Relaxed point defects in Ga7AlP8 (F-43m)

Each is one defect in a periodic cell, named by the atoms that it adds and removes. Nearby atoms may have rearranged, and its site needn't be the most stable one. Unless it was free, the lattice is the bulk crystal's, which may come from another functional.

One interstitial H atom (AlGa7HP8, net moment 0.8 μB), relaxed in r2SCAN with the lattice free:
17
Lattice="5.4668 -0.0343 -5.4668 -5.468 -5.4627 -0.0355 -0.0355 5.4627 -5.468" pbc="T T T"
Ga 2.679 2.664 -10.897
Ga -0.036 -2.799 -8.18
Ga 2.713 -0.056 -8.179
Ga -2.732 0.001 -8.237
Ga 0.005 2.732 -8.117
P -1.396 -1.379 -6.852
P 1.334 1.306 -6.799
Ga 2.651 2.732 -5.471
Ga 0.005 5.38 -5.47
Al -0.033 -0.058 -5.433
H -0.34 -3.098 -5.126
P -1.2 -3.967 -4.266
P -4.133 -1.399 -4.079
P 1.387 -1.379 -4.069
P -1.39 1.339 -4.076
P -4.08 -4.125 -1.386
P -1.386 -1.399 -1.333

Pd in place of one Al atom (Al3Ga28P32Pd, charge -1, atomic moments summing to 1.3 μB), relaxed in r2SCAN:
64
Lattice="0 10.912 0 -10.912 0 0 0 0 10.912" pbc="T T T"
Ga -8.181 2.727 0.002
P -1.341 6.832 1.341
P -4.077 9.566 1.343
P -6.817 1.365 1.37
P -1.359 1.372 1.357
P -9.542 4.091 1.37
P -4.089 4.1 1.372
P -6.808 6.817 1.374
P -9.536 9.548 1.356
Ga -2.721 0.011 2.721
Ga 0 2.731 2.736
Ga -2.72 5.503 2.718
Ga -10.899 8.188 2.72
Ga -5.405 8.186 2.72
Ga -8.177 10.907 2.735
Ga -5.467 2.757 2.755
Ga -8.153 5.44 2.757
P -9.554 1.353 4.091
P -4.093 1.365 4.093
P -1.374 4.1 4.088
P -9.544 6.815 4.092
P -4.056 6.85 4.052
P -6.809 9.533 4.089
P -1.344 9.565 4.076
P -6.816 4.091 4.154
Ga -8.182 2.726 5.444
Pd -5.418 5.495 5.418
Ga -2.723 8.184 5.404
Al -10.911 10.91 5.447
Ga -2.756 2.757 5.467
Ga 0.001 5.451 5.457
Ga -8.154 8.153 5.468
Ga -5.456 10.907 5.456
P -6.821 1.36 6.821
P -1.369 1.364 6.816
P -9.548 4.086 6.824
P -4.156 4.09 6.816
P -6.82 6.755 6.819
P -1.377 6.817 6.808
P -9.545 9.541 6.816
P -4.089 9.532 6.81
Ga -5.444 2.725 8.183
Ga -0.002 2.728 8.179
Ga -2.759 5.439 8.152
Ga -8.185 5.465 8.185
Ga -5.469 8.152 8.154
Ga 0.001 8.171 8.174
Ga -8.179 10.906 8.178
Ga -2.736 10.908 8.176
P -9.546 1.36 9.544
P -6.825 4.084 9.548
P -1.369 4.092 9.541
P -4.092 6.816 9.544
P -6.817 9.541 9.543
P -1.357 9.548 9.535
P -4.092 1.351 9.555
P -9.558 6.816 9.557
Ga -10.908 -0.001 10.907
Ga -2.736 2.732 10.91
Al -10.91 5.457 10.911
Ga -5.457 5.451 10.909
Ga -8.175 8.17 10.91
Ga -2.721 8.188 10.899
Al -5.449 10.91 10.911

Pd in place of one Al atom (Al3Ga28P32Pd, charge +1), relaxed in r2SCAN:
64
Lattice="0 10.912 0 -10.912 0 0 0 0 10.912" pbc="T T T"
Ga -8.191 2.713 0.018
P -1.336 6.844 1.335
P -4.067 9.568 1.34
P -6.814 1.372 1.385
P -1.353 1.377 1.355
P -9.535 4.091 1.383
P -4.083 4.105 1.365
P -6.802 6.823 1.366
P -9.529 9.556 1.357
Ga -2.708 0.01 2.709
Ga -10.906 2.732 2.737
Ga -2.694 5.492 2.69
Ga -10.897 8.201 2.709
Ga -5.411 8.201 2.699
Ga -8.172 10.91 2.739
Ga -5.418 2.758 2.752
Ga -8.155 5.492 2.75
P -4.064 6.825 4.039
P -4.093 1.349 4.093
P -9.537 1.368 4.092
P -1.371 4.107 4.085
P -9.56 6.815 4.095
P -6.798 9.531 4.087
P -1.346 9.562 4.069
P -6.805 4.108 4.186
Al -10.908 0.001 5.432
Ga -2.757 2.759 5.423
Pd -5.423 5.503 5.438
Ga -8.152 8.152 5.425
Ga -2.716 8.188 5.405
Ga -8.188 2.722 5.483
Ga 0.001 5.444 5.462
Ga -5.462 10.908 5.461
P -6.83 1.344 6.83
P -1.385 1.37 6.813
P -9.568 4.075 6.833
P -4.202 4.092 6.825
P -6.832 6.703 6.839
P -1.375 6.82 6.798
P -9.537 9.527 6.815
P -4.089 9.529 6.795
Ga -5.489 2.707 8.208
Ga -0.015 2.715 8.184
Ga -8.214 5.42 8.216
Ga -2.754 5.489 8.157
Ga -5.423 8.155 8.157
Ga 0 8.173 8.172
Ga -8.189 10.898 8.185
Ga -2.738 10.907 8.17
P -9.553 1.355 9.55
P -4.089 1.358 9.544
P -1.381 4.09 9.531
P -6.819 9.529 9.533
P -1.356 9.554 9.527
P -6.838 4.073 9.573
P -9.555 6.822 9.551
P -4.094 6.815 9.562
Al -5.436 0 10.908
Ga -2.732 2.73 10.905
Ga -5.464 5.444 10.91
Al -10.909 5.47 10.908
Ga -8.177 8.177 10.908
Ga -2.708 8.202 10.897
Ga -10.908 10.911 10.908

Pd in place of one Al atom (Al3Ga28P32Pd, charge +3), relaxed in r2SCAN:
64
Lattice="0 10.912 0 -10.912 0 0 0 0 10.912" pbc="T T T"
Al -0.008 5.48 0.007
Ga -2.722 8.187 0.015
Al -5.43 10.901 0.005
P -6.835 1.363 1.348
P -9.543 4.074 1.348
P -4.091 4.081 1.346
P -6.822 6.815 1.348
P -1.365 1.347 1.362
P -1.395 6.812 1.393
P -9.559 9.542 1.363
P -4.096 9.516 1.392
Ga -8.189 0.007 2.708
Ga -10.896 2.715 2.705
Ga -5.414 2.704 2.692
Ga -2.736 5.394 2.738
Ga -8.205 5.498 2.692
Ga -5.508 8.169 2.742
Ga -0.017 8.188 2.72
Ga -2.721 10.892 2.719
P -9.54 1.366 4.083
P -4.086 1.353 4.085
P -6.807 4.104 4.051
P -1.342 4.081 4.088
P -9.558 6.822 4.086
P -1.393 9.516 4.095
P -6.822 9.565 4.091
P -4.168 6.733 4.183
Ga -5.448 0.008 5.449
Ga -2.691 2.707 5.408
Ga -10.902 5.457 5.449
Ga -8.201 8.218 5.407
Al -0.008 10.9 5.429
Ga -8.182 2.726 5.468
Pd -5.508 5.403 5.499
Ga -2.733 8.173 5.514
P -6.804 1.372 6.802
P -1.351 1.365 6.832
P -9.538 4.103 6.802
P -4.051 4.118 6.793
P -1.341 6.819 6.826
P -6.798 6.858 6.797
P -9.541 9.559 6.833
P -4.09 9.566 6.824
Ga -8.171 0.024 8.173
Ga -2.709 0.012 8.191
Ga -10.887 2.736 8.172
Ga -5.474 2.735 8.175
Ga -8.179 5.438 8.177
Ga -2.691 5.502 8.203
Ga -10.895 8.202 8.192
Ga -5.409 8.218 8.201
P -9.545 1.364 9.542
P -4.088 1.373 9.534
P -6.805 4.106 9.537
P -1.351 4.076 9.542
P -9.536 6.822 9.538
P -6.834 9.558 9.542
P -4.089 6.821 9.555
P -1.366 9.543 9.559
Ga -10.901 0.005 10.901
Ga -8.172 2.735 10.885
Ga -2.709 2.717 10.897
Ga -5.449 5.457 10.904
Ga -8.187 8.198 10.901

Pd in place of one Al atom (Al3Ga28P32Pd, charge -3), relaxed in r2SCAN:
64
Lattice="0 10.912 0 -10.912 0 0 0 0 10.912" pbc="T T T"
P -6.828 1.344 1.338
P -9.563 4.081 1.338
P -1.363 6.809 1.346
P -4.098 9.546 1.345
P -1.373 1.355 1.358
P -4.099 4.082 1.373
P -6.824 6.808 1.373
P -9.553 9.534 1.357
Ga -5.523 2.747 2.745
Ga -0.008 2.725 2.726
Ga -8.161 5.388 2.746
Ga -0.001 8.165 2.726
Ga -8.184 10.899 2.726
Ga -2.743 10.906 2.726
Ga -2.768 5.508 2.756
Ga -5.399 8.142 2.755
P -9.571 1.336 4.081
P -4.1 1.373 4.085
P -6.799 4.11 4.102
P -1.384 4.085 4.086
P -9.536 6.808 4.087
P -4.128 6.78 4.119
P -6.822 9.526 4.087
P -1.358 9.55 4.081
Ga -8.153 2.756 5.372
Ga -0.001 5.445 5.445
Pd -5.45 5.459 5.437
Ga -2.763 8.145 5.384
Ga -5.462 10.909 5.445
Al -0.009 10.899 5.443
Ga -2.759 2.751 5.505
Ga -8.158 8.151 5.505
P -1.353 1.348 6.814
P -6.814 1.39 6.802
P -9.52 4.094 6.802
P -4.114 4.113 6.788
P -6.797 6.794 6.788
P -1.384 6.804 6.806
P -4.104 9.525 6.806
P -9.56 9.557 6.815
Ga -5.388 2.759 8.142
Ga -8.15 5.52 8.142
Ga -8.171 0.014 8.157
Ga -10.895 2.736 8.156
Ga -2.755 5.388 8.152
Ga -5.519 8.153 8.151
Ga -0.009 8.167 8.166
Ga -2.741 10.899 8.166
P -9.545 1.363 9.536
P -6.815 4.094 9.513
P -1.347 4.077 9.549
P -4.104 6.804 9.526
P -1.372 9.535 9.539
P -6.831 9.56 9.548
P -4.096 1.336 9.555
P -9.572 6.813 9.555
Ga -8.17 2.738 10.888
Ga -2.741 2.724 10.903
Ga -5.461 5.445 10.907
Al -0.009 5.454 10.907
Ga -8.182 8.166 10.904
Ga -2.743 8.165 10.897
Al -5.454 10.899 10.906
Ga -0.002 10.906 10.9

Pd in place of one Al atom (Al3Ga28P32Pd, charge -2, atomic moments summing to 0.7 μB), relaxed in r2SCAN:
64
Lattice="0 10.912 0 -10.912 0 0 0 0 10.912" pbc="T T T"
Ga -2.735 2.73 -0.001
Al -0.001 5.46 0.003
Ga -8.179 8.171 0.001
Al -5.448 10.908 0.004
P -1.36 6.819 1.344
P -4.088 9.548 1.344
P -6.81 1.376 1.362
P -1.356 1.369 1.361
P -9.532 4.099 1.364
P -4.089 4.097 1.376
P -6.809 6.818 1.376
P -9.539 9.551 1.362
Ga -8.172 0.008 2.73
Ga -10.9 2.735 2.73
Ga -2.743 5.507 2.749
Ga -10.911 8.179 2.714
Ga -5.401 8.166 2.749
Ga -2.726 10.906 2.713
Ga -5.473 2.763 2.773
Ga -8.143 5.437 2.775
P -9.547 1.36 4.095
P -4.079 1.357 4.088
P -1.37 4.086 4.087
P -9.548 6.829 4.093
P -4.105 6.803 4.091
P -6.82 9.538 4.087
P -1.352 9.553 4.078
P -6.776 4.128 4.166
Ga -8.156 2.752 5.429
Ga -10.91 5.449 5.449
Ga -2.749 8.161 5.393
Ga -5.457 10.909 5.449
Al 0 10.909 5.443
Ga -2.709 2.708 5.489
Pd -5.424 5.487 5.498
Ga -8.198 8.201 5.492
P -1.337 1.336 6.831
P -6.816 1.368 6.82
P -4.099 4.038 6.767
P -9.537 4.094 6.82
P -6.867 6.816 6.774
P -1.378 6.813 6.804
P -4.095 9.531 6.807
P -9.573 9.572 6.831
Ga -2.763 5.406 8.127
Ga -5.504 8.151 8.134
Ga -8.177 0.006 8.18
Ga -10.902 2.733 8.178
Ga -5.406 2.738 8.155
Ga -8.168 5.506 8.155
Ga -0.008 8.169 8.178
Ga -2.739 10.901 8.178
P -6.809 4.1 9.516
P -1.362 4.091 9.546
P -4.105 6.803 9.514
P -1.367 9.541 9.544
P -4.093 1.345 9.561
P -9.537 1.373 9.555
P -9.565 6.816 9.562
P -6.82 9.549 9.551
Ga -10.907 0 10.905
Ga -8.159 2.751 10.9
Ga -5.455 5.45 10.907
Ga -2.741 8.167 10.888

Pd in place of one Al atom (Al3Ga28P32Pd, atomic moments summing to 0.6 μB), relaxed in r2SCAN:
64
Lattice="0 10.912 0 -10.912 0 0 0 0 10.912" pbc="T T T"
Ga -8.169 2.741 0.002
Ga -2.742 2.737 0.003
Ga -8.17 8.166 0.003
P -1.351 6.83 1.344
P -4.078 9.557 1.344
P -6.811 1.383 1.379
P -1.357 1.377 1.351
P -9.526 4.098 1.38
P -4.089 4.114 1.381
P -6.796 6.819 1.382
P -9.531 9.551 1.35
Ga -8.175 0.004 2.726
Ga -2.712 0.004 2.704
Ga -10.904 2.734 2.727
Ga -2.716 5.502 2.737
Ga -10.904 8.196 2.705
Ga -5.406 8.192 2.737
Ga -5.428 2.761 2.775
Ga -8.147 5.479 2.776
P -4.082 1.344 4.091
P -9.555 1.353 4.084
P -1.363 4.096 4.083
P -9.564 6.826 4.092
P -4.047 6.861 4.092
P -6.812 9.545 4.082
P -1.334 9.574 4.066
P -6.839 4.068 4.211
Al -10.908 0 5.447
Ga -2.719 2.724 5.44
Pd -5.437 5.472 5.406
Ga -8.183 8.189 5.441
Ga -2.693 8.217 5.417
Ga -8.219 2.692 5.491
Ga -0.001 5.447 5.456
Ga -5.461 10.907 5.456
P -6.831 1.337 6.833
P -1.363 1.356 6.825
P -9.573 4.077 6.835
P -4.151 4.056 6.766
P -6.852 6.758 6.768
P -1.368 6.823 6.804
P -9.551 9.545 6.825
P -4.086 9.542 6.805
Ga -2.76 5.458 8.129
Ga -5.449 8.149 8.13
Ga -5.455 2.716 8.169
Ga -0.012 2.718 8.199
Ga -8.193 5.453 8.17
Ga -10.91 8.173 8.183
Ga -8.189 10.897 8.198
Ga -2.735 10.909 8.184
P -6.818 4.09 9.533
P -1.385 4.094 9.538
P -4.101 6.806 9.531
P -6.814 9.524 9.537
P -1.362 9.545 9.539
P -9.543 1.364 9.562
P -4.095 1.362 9.55
P -9.546 6.814 9.55
Al -5.441 -0.001 10.911
Ga -5.461 5.448 10.908
Al -10.909 5.467 10.91
Ga -2.726 8.182 10.894
Ga -10.909 10.91 10.908

Pd in place of one Al atom (Al3Ga28P32Pd, charge +2, atomic moments summing to 0.6 μB), relaxed in r2SCAN:
64
Lattice="0 10.912 0 -10.912 0 0 0 0 10.912" pbc="T T T"
Al -0.005 5.476 0.004
Ga -2.716 8.193 0.002
Al -5.434 10.904 0.004
P -6.826 1.37 1.366
P -1.362 1.361 1.36
P -9.538 4.082 1.366
P -4.087 4.097 1.353
P -6.81 6.821 1.352
P -1.37 6.826 1.37
P -9.547 9.547 1.36
P -4.082 9.539 1.369
Ga -8.184 0.004 2.721
Ga -10.903 2.724 2.72
Ga -5.415 2.736 2.717
Ga -2.721 5.443 2.72
Ga -8.173 5.494 2.716
Ga -5.465 8.186 2.721
Ga 0 8.192 2.718
Ga -2.717 10.908 2.718
P -9.546 1.361 4.087
P -4.092 1.357 4.09
P -6.821 4.089 4.118
P -1.354 4.097 4.086
P -9.553 6.816 4.09
P -4.111 6.796 4.11
P -1.369 9.539 4.082
P -6.811 9.553 4.087
Ga -2.723 2.739 5.413
Ga -8.17 8.184 5.413
Al -0.005 10.904 5.435
Ga -5.456 0.005 5.455
Ga -8.193 2.715 5.476
Pd -5.47 5.438 5.463
Ga -10.903 5.451 5.456
Ga -2.721 8.187 5.464
P -6.818 1.357 6.817
P -1.369 1.373 6.823
P -9.552 4.09 6.818
P -4.124 4.096 6.819
P -6.813 6.784 6.819
P -1.353 6.822 6.81
P -9.535 9.54 6.822
P -4.087 9.554 6.81
Ga -8.18 0.004 8.18
Ga -2.721 0.006 8.183
Ga -10.905 2.727 8.18
Ga -5.478 2.716 8.193
Ga -8.193 5.431 8.194
Ga -2.718 5.497 8.173
Ga -10.902 8.189 8.183
Ga -5.412 8.188 8.174
P -9.549 1.359 9.547
P -4.089 1.363 9.544
P -1.367 4.084 9.536
P -9.546 6.821 9.545
P -6.824 9.541 9.535
P -1.361 9.547 9.545
P -6.819 4.089 9.553
P -4.09 6.817 9.554
Ga -10.906 0.002 10.906
Ga -8.182 2.726 10.904
Ga -2.72 2.724 10.902
Ga -5.456 5.451 10.903
Ga -8.183 8.188 10.903

Cu in place of one Ga atom (Al4CuGa27P32, charge -2), relaxed in r2SCAN:
64
Lattice="0 10.912 0 -10.912 0 0 0 0 10.912" pbc="T T T"
Ga -2.697 2.694 0.035
Al -0.007 5.448 0.001
Ga -8.218 8.215 0.036
Al -5.464 10.905 0.001
Cu -0.003 10.91 0
P -1.312 1.317 1.309
P -9.594 9.601 1.309
P -6.831 1.361 1.361
P -9.552 4.082 1.362
P -4.091 4.095 1.358
P -6.817 6.82 1.358
P -1.359 6.835 1.355
P -4.076 9.553 1.354
Ga -2.692 0.047 2.689
Ga -5.459 2.724 2.717
Ga -0.038 2.694 2.695
Ga -8.188 5.453 2.717
Ga -2.719 5.469 2.714
Ga -10.865 8.22 2.689
Ga -5.444 8.194 2.714
Ga -8.218 10.875 2.695
P -9.559 1.353 4.087
P -4.095 1.362 4.09
P -6.826 4.086 4.091
P -1.362 4.095 4.086
P -9.551 6.817 4.09
P -4.097 6.816 4.092
P -6.817 9.55 4.086
P -1.359 9.553 4.074
Ga -2.719 8.193 5.441
Ga -5.458 0.005 5.453
Ga -8.197 2.716 5.452
Ga -2.722 2.724 5.453
Ga -10.908 5.454 5.453
Al -5.462 5.45 5.457
Ga -8.188 8.19 5.453
Al -0.007 10.906 5.461
P -6.827 1.355 6.822
P -1.367 1.362 6.827
P -9.558 4.085 6.822
P -4.097 4.085 6.82
P -6.827 6.816 6.821
P -1.361 6.821 6.814
P -9.55 9.546 6.827
P -4.091 9.551 6.813
Ga -8.222 0.038 8.218
Ga -10.875 2.69 8.219
Ga -5.457 2.715 8.193
Ga -8.197 5.456 8.192
Ga -2.723 5.453 8.182
Ga -5.459 8.19 8.182
Ga -0.038 8.215 8.216
Ga -2.698 10.874 8.215
P -1.367 4.082 9.545
P -4.096 6.817 9.545
P -6.831 9.544 9.546
P -9.612 1.3 9.608
P -4.09 1.353 9.556
P -6.827 4.085 9.552
P -9.559 6.822 9.556
P -1.312 9.601 9.592
Ga -8.223 2.69 10.871
Ga -5.458 5.454 10.903
Ga -2.693 8.219 10.859

Cu in place of one Ga atom (Al4CuGa27P32, atomic moments summing to 1.3 μB), relaxed in r2SCAN:
64
Lattice="0 10.912 0 -10.912 0 0 0 0 10.912" pbc="T T T"
Al -0.013 5.45 0.006
Al -5.462 10.899 0.006
P -1.329 1.294 1.33
P -9.618 9.584 1.331
P -6.829 1.362 1.354
P -9.551 4.083 1.354
P -4.084 4.08 1.36
P -6.832 6.828 1.36
P -1.369 6.822 1.363
P -4.089 9.543 1.363
Ga -8.211 0.005 2.701
Ga -2.715 0.01 2.711
Ga -10.908 2.7 2.7
Ga -5.46 2.724 2.718
Ga -8.189 5.453 2.717
Ga -2.727 5.461 2.721
Ga -10.902 8.197 2.711
Ga -5.452 8.186 2.721
P -9.56 1.352 4.099
P -4.092 1.363 4.086
P -6.823 4.09 4.084
P -1.367 4.083 4.081
P -9.55 6.82 4.087
P -4.1 6.813 4.096
P -6.829 9.545 4.082
P -1.368 9.544 4.086
Ga -8.184 2.728 5.448
Ga -2.726 8.186 5.448
Ga -5.459 0.015 5.452
Ga -2.723 2.724 5.455
Ga -10.898 5.453 5.452
Al -5.461 5.451 5.457
Ga -8.188 8.189 5.455
Al -0.013 10.899 5.461
P -6.825 1.363 6.819
P -1.361 1.363 6.827
P -9.549 4.088 6.818
P -4.089 4.09 6.819
P -6.822 6.823 6.819
P -1.364 6.826 6.823
P -4.087 9.548 6.823
P -9.549 9.551 6.827
Ga -8.205 0.031 8.201
Ga -2.703 0.002 8.21
Ga -10.881 2.708 8.201
Ga -5.454 2.729 8.178
Ga -8.183 5.458 8.178
Ga -2.722 5.455 8.184
Ga -10.91 8.21 8.21
Ga -5.458 8.19 8.184
P -6.823 4.09 9.544
P -1.36 4.082 9.544
P -4.094 6.818 9.547
P -6.831 9.551 9.544
P -9.591 1.321 9.589
P -4.102 1.354 9.553
P -9.558 6.81 9.553
P -1.33 9.583 9.613
Cu -10.894 0.018 10.894
Ga -8.203 2.71 10.879
Ga -2.7 2.696 10.904
Ga -5.458 5.453 10.898
Ga -8.216 8.212 10.904
Ga -2.714 8.198 10.896

Cu in place of one Ga atom (Al4CuGa27P32, charge +2), relaxed in r2SCAN:
64
Lattice="0 10.912 0 -10.912 0 0 0 0 10.912" pbc="T T T"
Al -0.014 5.452 0.011
Ga -2.718 8.194 0.002
Al -5.461 10.897 0.011
P -1.335 1.278 1.332
P -9.634 9.579 1.333
P -6.834 1.362 1.353
P -9.551 4.079 1.355
P -4.083 4.076 1.362
P -6.834 6.828 1.362
P -1.374 6.816 1.369
P -4.096 9.538 1.369
Ga -8.21 0.026 2.699
Ga -10.887 2.701 2.699
Ga -5.456 2.726 2.716
Ga -8.185 5.457 2.715
Ga -2.727 5.459 2.723
Ga -5.453 8.186 2.723
Ga -0.008 8.193 2.717
Ga -2.719 10.904 2.717
P -9.558 1.354 4.107
P -4.09 1.36 4.085
P -6.824 4.088 4.079
P -1.368 4.077 4.079
P -9.553 6.822 4.084
P -4.104 6.808 4.097
P -6.835 9.544 4.08
P -1.375 9.537 4.094
Ga -8.174 2.739 5.449
Ga -2.729 8.183 5.449
Ga -5.455 0.022 5.451
Ga -2.719 2.726 5.453
Ga -10.891 5.457 5.451
Al -5.461 5.452 5.456
Ga -8.186 8.192 5.453
Al -0.015 10.898 5.456
P -6.823 1.365 6.819
P -1.357 1.362 6.829
P -9.548 4.089 6.819
P -4.086 4.087 6.819
P -6.824 6.827 6.819
P -1.369 6.827 6.831
P -4.085 9.544 6.83
P -9.55 9.556 6.829
Ga -8.197 0.032 8.193
Ga -2.701 0.025 8.206
Ga -10.881 2.715 8.193
Ga -5.452 2.737 8.172
Ga -8.175 5.46 8.171
Ga -2.72 5.455 8.182
Ga -10.888 8.212 8.205
Ga -5.457 8.193 8.182
P -6.825 4.087 9.543
P -1.356 4.08 9.545
P -4.09 6.823 9.547
P -6.835 9.555 9.546
P -9.605 1.307 9.599
P -4.109 1.352 9.555
P -9.561 6.803 9.554
P -1.334 9.579 9.627
Cu -10.897 0.015 10.892
Ga -8.199 2.714 10.879
Ga -2.699 2.701 10.881
Ga -5.455 5.456 10.886
Ga -8.213 8.212 10.882

Cu in place of one Ga atom (Al4CuGa27P32, charge -1, atomic moments summing to 0.7 μB), relaxed in r2SCAN:
64
Lattice="0 10.912 0 -10.912 0 0 0 0 10.912" pbc="T T T"
Cu -10.898 0.021 0.026
Ga -2.72 2.726 0.019
Ga -8.191 8.189 0.016
P -1.358 1.319 1.29
P -6.83 1.361 1.35
P -9.597 9.553 1.285
P -9.553 4.081 1.353
P -4.1 4.103 1.358
P -6.81 6.814 1.358
P -1.362 6.821 1.355
P -4.088 9.553 1.354
Ga -2.706 0.032 2.694
Ga -5.462 2.728 2.714
Ga -0.028 2.696 2.683
Ga -8.186 5.452 2.713
Ga -2.728 5.469 2.719
Ga -10.883 8.205 2.693
Ga -5.444 8.188 2.717
Ga -8.218 10.888 2.677
P -9.565 1.346 4.069
P -4.095 1.364 4.082
P -6.828 4.086 4.083
P -1.366 4.091 4.076
P -9.549 6.818 4.082
P -4.094 6.821 4.099
P -6.823 9.548 4.075
P -1.356 9.556 4.07
Ga -5.454 0.013 5.448
Ga -8.196 2.716 5.436
Ga -2.724 2.727 5.448
Ga -10.902 5.459 5.448
Ga -8.186 8.189 5.446
Ga -2.711 8.201 5.439
Al -5.461 5.452 5.451
Al -0.007 10.905 5.455
P -6.829 1.358 6.809
P -1.36 1.368 6.82
P -9.555 4.083 6.808
P -4.09 4.092 6.812
P -6.819 6.823 6.812
P -1.355 6.837 6.819
P -9.543 9.551 6.819
P -4.075 9.557 6.818
Ga -8.208 0.034 8.209
Ga -2.693 0.005 8.222
Ga -10.878 2.704 8.21
Ga -5.457 2.724 8.172
Ga -8.185 5.452 8.17
Ga -2.719 5.462 8.174
Ga -10.908 8.218 8.22
Ga -5.45 8.193 8.174
P -6.822 4.088 9.537
P -1.37 4.088 9.535
P -9.545 6.807 9.546
P -4.088 6.825 9.538
P -6.827 9.54 9.535
P -9.601 1.31 9.587
P -4.101 1.367 9.551
P -1.314 9.592 9.614
Ga -8.211 2.703 10.869
Al -0.008 5.447 10.904
Ga -5.455 5.458 10.895
Ga -2.705 8.207 10.889
Al -5.465 10.902 10.903

Cu in place of one Ga atom (Al4CuGa27P32, charge +1, atomic moments summing to 0.6 μB), relaxed in r2SCAN:
64
Lattice="0 10.912 0 -10.912 0 0 0 0 10.912" pbc="T T T"
Al -0.016 5.451 0.005
Ga -2.719 8.193 0.002
Al -5.462 10.896 0.005
P -1.342 1.288 1.316
P -6.832 1.359 1.349
P -9.553 4.08 1.35
P -9.624 9.571 1.316
P -4.09 4.081 1.362
P -6.831 6.823 1.362
P -1.374 6.813 1.367
P -4.098 9.539 1.367
Ga -8.208 0.016 2.698
Ga -2.717 0.004 2.709
Ga -10.896 2.703 2.697
Ga -5.459 2.727 2.72
Ga -8.186 5.454 2.72
Ga -2.731 5.461 2.729
Ga -10.908 8.195 2.709
Ga -5.451 8.182 2.729
P -9.565 1.347 4.094
P -4.092 1.359 4.083
P -6.827 4.086 4.083
P -1.37 4.077 4.078
P -9.554 6.82 4.083
P -4.1 6.812 4.103
P -6.835 9.542 4.078
P -1.367 9.545 4.082
Ga -8.182 2.73 5.448
Ga -2.718 8.194 5.449
Ga -5.454 0.02 5.454
Ga -2.722 2.725 5.456
Ga -10.893 5.458 5.454
Al -5.46 5.452 5.46
Ga -8.187 8.19 5.456
Al -0.014 10.898 5.461
P -6.827 1.36 6.814
P -1.359 1.364 6.826
P -9.553 4.085 6.814
P -4.087 4.089 6.818
P -6.823 6.825 6.818
P -1.364 6.831 6.828
P -4.081 9.548 6.828
P -9.548 9.553 6.826
Ga -8.2 0.031 8.202
Ga -2.698 0.028 8.218
Ga -10.881 2.713 8.202
Ga -5.456 2.735 8.173
Ga -8.177 5.456 8.172
Ga -2.719 5.459 8.184
Ga -10.885 8.215 8.218
Ga -5.453 8.193 8.184
P -6.823 4.089 9.54
P -1.364 4.08 9.542
P -4.093 6.819 9.545
P -6.833 9.548 9.541
P -9.601 1.311 9.59
P -4.112 1.359 9.552
P -9.552 6.801 9.552
P -1.333 9.579 9.624
Cu -10.893 0.02 10.899
Ga -8.198 2.714 10.879
Ga -2.707 2.708 10.903
Ga -5.457 5.455 10.898
Ga -8.205 8.205 10.903

Ni in place of one Ga atom (Al4Ga27NiP32, charge -1, atomic moments summing to 1.6 μB), loosely relaxed in r2SCAN:
64
Lattice="0 10.912 0 -10.912 0 0 0 0 10.912" pbc="T T T"
Ga -2.692 2.68 0.015
Al -0.013 5.45 0.008
Ga -8.232 8.22 0.016
Al -5.463 10.898 0.008
P -1.295 1.25 1.293
P -9.662 9.618 1.293
P -6.831 1.357 1.359
P -9.556 4.081 1.359
P -4.084 4.078 1.358
P -6.833 6.827 1.358
P -1.371 6.823 1.366
P -4.089 9.542 1.366
Ga -2.704 0.019 2.701
Ga -5.461 2.721 2.718
Ga -0.018 2.682 2.689
Ga -8.192 5.452 2.718
Ga -2.729 5.455 2.723
Ga -10.892 8.207 2.701
Ga -5.457 8.184 2.723
Ga -8.23 10.894 2.689
P -9.563 1.349 4.094
P -4.089 1.362 4.084
P -6.824 4.089 4.084
P -1.364 4.08 4.08
P -9.551 6.823 4.085
P -4.101 6.812 4.096
P -6.832 9.549 4.08
P -1.37 9.541 4.086
Ga -5.454 0.008 5.449
Ga -8.19 2.722 5.443
Ga -10.905 5.457 5.449
Ga -2.723 2.721 5.456
Al -5.463 5.45 5.458
Ga -8.191 8.189 5.456
Ga -2.728 8.184 5.452
Al -0.014 10.898 5.462
P -6.82 1.366 6.814
P -1.365 1.358 6.83
P -9.546 4.092 6.814
P -4.09 4.09 6.819
P -6.822 6.823 6.819
P -1.363 6.827 6.827
P -9.554 9.547 6.83
P -4.085 9.55 6.827
Ga -8.199 0.027 8.196
Ga -10.886 2.714 8.196
Ga -5.449 2.722 8.184
Ga -8.19 5.463 8.184
Ga -2.723 5.453 8.187
Ga -5.46 8.19 8.187
Ga -0.02 8.219 8.227
Ga -2.693 10.892 8.227
P -6.819 4.093 9.541
P -4.09 6.823 9.547
P -9.576 1.336 9.574
P -4.097 1.35 9.557
P -1.365 4.08 9.55
P -9.561 6.816 9.557
P -6.833 9.546 9.55
P -1.296 9.617 9.659
Ni -10.868 0.045 10.865
Ga -8.198 2.714 10.883
Ga -5.454 5.457 10.902
Ga -2.705 8.207 10.888
